Relaxed surfaces of BeGa2Te4 (I-4)

Miller indices refer to the conventional cell with roughly a = 5.7 Å, c = 11.7 Å. A slab's termination, or an adsorbate's site, needn't be the most stable one. Unless it was free, the lattice is the bulk crystal's, which may come from another functional.

A (100) slab (4 Be, 8 Ga and 16 Te atoms), relaxed in r2SCAN+rVV10:
28
Lattice="5.8177 0 0 0 11.7123 0 0 0 26.249" pbc="T T F"
Te 1.506 4.486 7.06
Te 4.433 1.294 7.188
Ga 2.93 2.855 8.503
Be 5.461 0.431 9.079
Ga 0.359 5.404 9.093
Te 4.325 10.212 9.988
Te 1.64 7.403 10.151
Te 1.347 1.579 10.254
Te 4.26 4.327 10.375
Be 2.921 5.911 11.687
Ga 5.793 8.803 11.672
Ga 2.879 11.706 11.651
Te 1.431 4.374 12.951
Te 4.528 1.5 13.072
Te 4.199 7.356 13.177
Te 1.478 10.23 13.298
Be 5.806 0.055 14.562
Ga 2.933 2.947 14.577
Ga 0.03 5.85 14.598
Te 4.466 10.184 15.874
Te 1.562 7.436 15.995
Te 1.268 1.546 16.098
Te 4.401 4.356 16.261
Be 3.266 6.288 17.17
Ga 2.55 11.26 17.156
Ga 5.796 8.711 17.746
Te 4.294 7.15 19.061
Te 1.403 10.342 19.189

A (103) slab (4 Be, 8 Ga and 16 Te atoms), relaxed in r2SCAN+rVV10 with the first 12 atoms held:
28
Lattice="5.8177 0 0 -2.9088 10.5094 0 0 0 26.3621" pbc="T T F"
Ga 0 3.263 10.709
Te 4.186 5.282 11.161
Ga 0 7.31 11.519
Te -1.484 9.46 11.796
Be 2.909 0.848 12.33
Te 1.631 2.916 12.748
Te 1.484 6.751 13.614
Ga 2.909 8.942 13.951
Te 4.186 0.452 14.403
Ga 0 2.48 14.761
Te 4.333 4.63 15.037
Be 0 6.527 15.571
Te 4.119 6.003 6.948
Te -1.302 10.225 7.222
Ga -0.405 7.916 7.895
Te 1.369 3.748 8.471
Ga 2.617 1.5 8.684
Be 2.959 5.619 9.025
Te 1.634 7.722 9.488
Te 4.464 1.006 10.382
Te -1.251 8.623 15.97
Te 1.513 1.927 16.812
Ga 2.972 4.128 17.29
Ga 2.554 8.351 17.603
Te 1.225 6.131 17.693
Be -0.378 1.811 18.322
Te 1.564 10.244 18.871
Te 4.349 3.614 19.357

A (102) slab (5 Be, 10 Ga and 20 Te atoms), relaxed in r2SCAN+rVV10 with the first 7 atoms held:
35
Lattice="5.8177 0 0 0 16.5094 0 0 0 22.7654" pbc="T T F"
Te 1.425 0.14 11.257
Be 2.909 2.105 11.408
Te 1.631 4.215 11.413
Ga 2.909 10.359 11.408
Ga 2.909 14.487 11.408
Te 1.484 8.145 11.508
Te 1.278 12.428 11.455
Te 1.732 0.011 6.495
Te 1.376 4.198 7.132
Te 1.483 8.13 7.113
Te 1.138 12.389 7.181
Ga 2.605 1.994 7.743
Ga 2.507 14.386 7.732
Be 2.536 6.209 7.841
Te 4.274 10.43 9.139
Ga 0.081 8.37 9.232
Be 0.003 12.346 9.307
Te 4.535 14.518 9.339
Ga 5.755 4.178 9.402
Te 4.472 1.882 9.496
Te 4.223 6.261 9.495
Te 4.426 6.321 13.277
Be 5.792 8.341 13.439
Te 4.592 10.464 13.449
Ga 0.029 4.031 13.526
Te 4.397 14.334 13.546
Ga 0.023 0.067 13.551
Te 4.11 2.085 13.597
Ga 2.54 6.246 14.98
Ga 2.631 10.565 15.114
Be 2.532 14.518 15.067
Te 1.23 8.4 15.618
Te 1.41 4.139 15.74
Te 1.391 16.459 15.691
Te 1.659 12.59 16.139

A (103) slab (6 Be, 12 Ga and 24 Te atoms), relaxed in r2SCAN+rVV10 with the first 14 atoms held:
42
Lattice="5.8177 0 0 -2.9088 10.5094 0 0 0 32.8457" pbc="T T F"
Te 1.484 6.751 13.614
Ga 2.909 8.942 13.951
Te 4.186 0.452 14.403
Ga 0 2.48 14.761
Te 4.333 4.63 15.037
Be 0 6.527 15.571
Te -1.278 8.595 15.99
Te 1.484 1.921 16.855
Ga 2.909 4.111 17.192
Te 1.278 6.13 17.644
Ga 2.909 8.158 18.003
Te 1.425 10.308 18.279
Be 0 1.696 18.813
Te 4.54 3.764 19.232
Te 4.108 6.018 6.942
Te -1.314 10.241 7.226
Ga -0.419 7.931 7.896
Te 1.353 3.762 8.464
Ga 2.607 1.514 8.69
Be 2.936 5.637 9.009
Te 1.62 7.733 9.489
Te 4.466 1.033 10.379
Ga -0.025 3.314 10.703
Te 4.15 5.297 11.152
Ga 0.008 7.308 11.539
Te -1.477 9.46 11.773
Be 2.923 0.828 12.345
Te 1.629 2.906 12.712
Te -1.433 7.601 20.104
Ga 0.002 9.796 20.438
Te 1.283 1.303 20.878
Ga 2.908 3.348 21.274
Te 1.377 5.467 21.513
Be 2.866 7.317 22.083
Te 1.65 9.447 22.467
Te 4.412 2.759 23.313
Ga 0.042 4.964 23.787
Ga -0.372 9.186 24.087
Te -1.705 6.961 24.192
Be 2.516 2.646 24.816
Te 1.546 0.568 25.36
Te 1.431 4.455 25.847

A (102) slab (8 Be, 16 Ga and 32 Te atoms), relaxed in r2SCAN+rVV10 with the first 21 atoms held:
56
Lattice="5.8177 0 0 0 16.5094 0 0 0 28.9563" pbc="T T F"
Be 2.909 2.105 11.408
Te 1.631 4.215 11.413
Ga 2.909 10.359 11.408
Ga 2.909 14.487 11.408
Te 1.484 8.145 11.508
Te 1.278 12.428 11.455
Te 4.333 6.344 13.321
Ga 0 0.054 13.472
Te 4.186 2.123 13.519
Ga 0 4.182 13.472
Be 0 8.309 13.472
Te 4.54 10.42 13.477
Te 4.393 14.35 13.572
Te 1.425 12.549 15.385
Te 1.631 0.115 15.54
Ga 2.909 6.259 15.536
Ga 2.909 10.386 15.536
Be 2.909 14.514 15.536
Te 1.484 4.045 15.635
Te 1.278 8.328 15.582
Te 4.333 2.244 17.448
Te 1.729 0.02 6.493
Te 1.373 4.227 7.129
Te 1.487 8.146 7.117
Te 1.137 12.41 7.178
Ga 2.596 2.022 7.717
Ga 2.512 14.401 7.731
Be 2.546 6.234 7.851
Te 4.286 10.445 9.146
Ga 0.099 8.383 9.251
Be 0.014 12.354 9.309
Ga 5.751 4.197 9.398
Te 4.539 14.529 9.351
Te 4.457 1.901 9.473
Te 4.227 6.279 9.509
Te 1.431 0.143 11.245
Ga 0.016 0.108 17.612
Be 0.017 4.183 17.644
Te 4.53 6.287 17.614
Ga 5.81 12.516 17.561
Te 4.386 10.301 17.716
Te 4.18 14.556 17.662
Te 1.517 8.428 19.434
Be 2.853 10.458 19.642
Te 1.651 12.578 19.636
Ga 2.945 6.137 19.711
Te 1.507 16.441 19.742
Ga 2.976 2.171 19.753
Te 1.228 4.176 19.813
Ga 5.447 8.353 21.143
Be 5.46 0.113 21.268
Ga 5.518 12.672 21.312
Te 4.125 10.502 21.802
Te 4.316 2.043 21.911
Te 4.319 6.259 21.932
Te 4.563 14.704 22.334
